Relaxed structures: Im-3m Mo(100) on Im-3m Li(100)

5 cells of Mo(100) on 4 of Li(100), with [012] along [001]; the film is strained by −1.3% and −1.3% in the plane and +0.9% along its normal. The learned potential PET-MAD placed the film on the substrate, for up to three pairs of terminations. DFT then relaxed up to 6 Å on each side of the interface, with the rest of the substrate held and the rest of the film rigid, and the same atoms of each slab alone.

The interface (Li28Mo40), relaxed in r2SCAN+rVV10:
68
Lattice="6.9478 0 0 0 6.9478 0 0 0 35.84" pbc="T T F"
Li 0.001 0.014 6.721
Li 3.475 0.014 6.721
Li 0.001 3.488 6.721
Li 3.475 3.488 6.721
Li 1.738 1.748 8.57
Li 5.212 1.748 8.57
Li 1.738 5.222 8.57
Li 5.212 5.222 8.57
Li 0 0.004 10.247
Li 3.474 0.004 10.247
Li 0 3.478 10.247
Li 3.474 3.478 10.247
Li 1.737 1.737 11.933
Li 5.211 1.737 11.933
Li 1.737 5.211 11.933
Li 5.211 5.211 11.933
Li 6.918 3.55 13.335
Li 3.51 3.362 13.386
Li 0.222 6.666 14.221
Li 3.116 0.609 14.389
Li 4.663 5.212 14.959
Li 5.673 2.124 15.125
Li 1.707 3.9 15.269
Li 1.074 1.561 16.573
Li 3.78 2.979 16.709
Li 6.515 4.475 16.701
Li 2.389 5.892 16.728
Li 5.156 0.202 16.809
Mo 3.093 0.962 18.44
Mo 5.938 2.35 18.414
Mo 1.664 3.697 18.422
Mo 4.429 5.062 18.427
Mo 0.307 6.503 18.433
Mo 5.17 0.24 19.804
Mo 1.01 1.627 19.83
Mo 3.787 3.015 19.823
Mo 6.55 4.42 19.822
Mo 2.39 5.8 19.811
Mo 3.091 0.936 21.48
Mo 5.87 2.327 21.473
Mo 1.695 3.716 21.474
Mo 4.472 5.103 21.478
Mo 0.306 6.495 21.477
Mo 5.172 0.242 22.994
Mo 1.006 1.633 23.001
Mo 3.784 3.02 23
Mo 6.557 4.412 23
Mo 2.391 5.799 22.996
Mo 3.087 0.937 24.621
Mo 5.866 2.326 24.621
Mo 1.697 3.716 24.621
Mo 4.477 5.105 24.621
Mo 0.308 6.495 24.621
Mo 5.172 0.243 26.173
Mo 1.004 1.633 26.173
Mo 3.783 3.022 26.173
Mo 6.562 4.412 26.173
Mo 2.393 5.802 26.173
Mo 3.09 0.937 27.845
Mo 5.869 2.326 27.845
Mo 1.701 3.716 27.845
Mo 4.48 5.106 27.845
Mo 0.311 6.495 27.845
Mo 5.18 0.243 29.232
Mo 1.012 1.632 29.232
Mo 3.791 3.022 29.232
Mo 6.57 4.412 29.232
Mo 2.401 5.801 29.232

The strained slab of Im-3m Mo(100) alone (Mo40), relaxed in r2SCAN+rVV10:
40
Lattice="6.9478 0 0 0 6.9478 0 0 0 24" pbc="T T F"
Mo 3.078 0.908 6.641
Mo 5.868 2.324 6.645
Mo 1.71 3.739 6.641
Mo 4.457 5.119 6.641
Mo 0.324 6.472 6.641
Mo 5.17 0.241 7.996
Mo 1 1.628 7.993
Mo 3.784 3.018 7.994
Mo 6.562 4.404 7.997
Mo 2.392 5.797 8.011
Mo 3.089 0.934 9.687
Mo 5.866 2.323 9.688
Mo 1.695 3.712 9.688
Mo 4.476 5.099 9.687
Mo 0.308 6.494 9.686
Mo 5.171 0.239 11.19
Mo 1.002 1.628 11.19
Mo 3.782 3.018 11.19
Mo 6.561 4.407 11.191
Mo 2.392 5.797 11.192
Mo 3.087 0.933 12.818
Mo 5.866 2.323 12.818
Mo 1.697 3.713 12.818
Mo 4.476 5.102 12.818
Mo 0.308 6.492 12.818
Mo 5.172 0.24 14.37
Mo 1.003 1.63 14.37
Mo 3.782 3.019 14.37
Mo 6.561 4.409 14.37
Mo 2.393 5.798 14.37
Mo 3.09 0.934 16.042
Mo 5.869 2.323 16.042
Mo 1.7 3.713 16.042
Mo 4.479 5.102 16.042
Mo 0.311 6.492 16.042
Mo 5.18 0.24 17.429
Mo 1.011 1.629 17.429
Mo 3.79 3.019 17.429
Mo 6.569 4.408 17.429
Mo 2.401 5.798 17.429
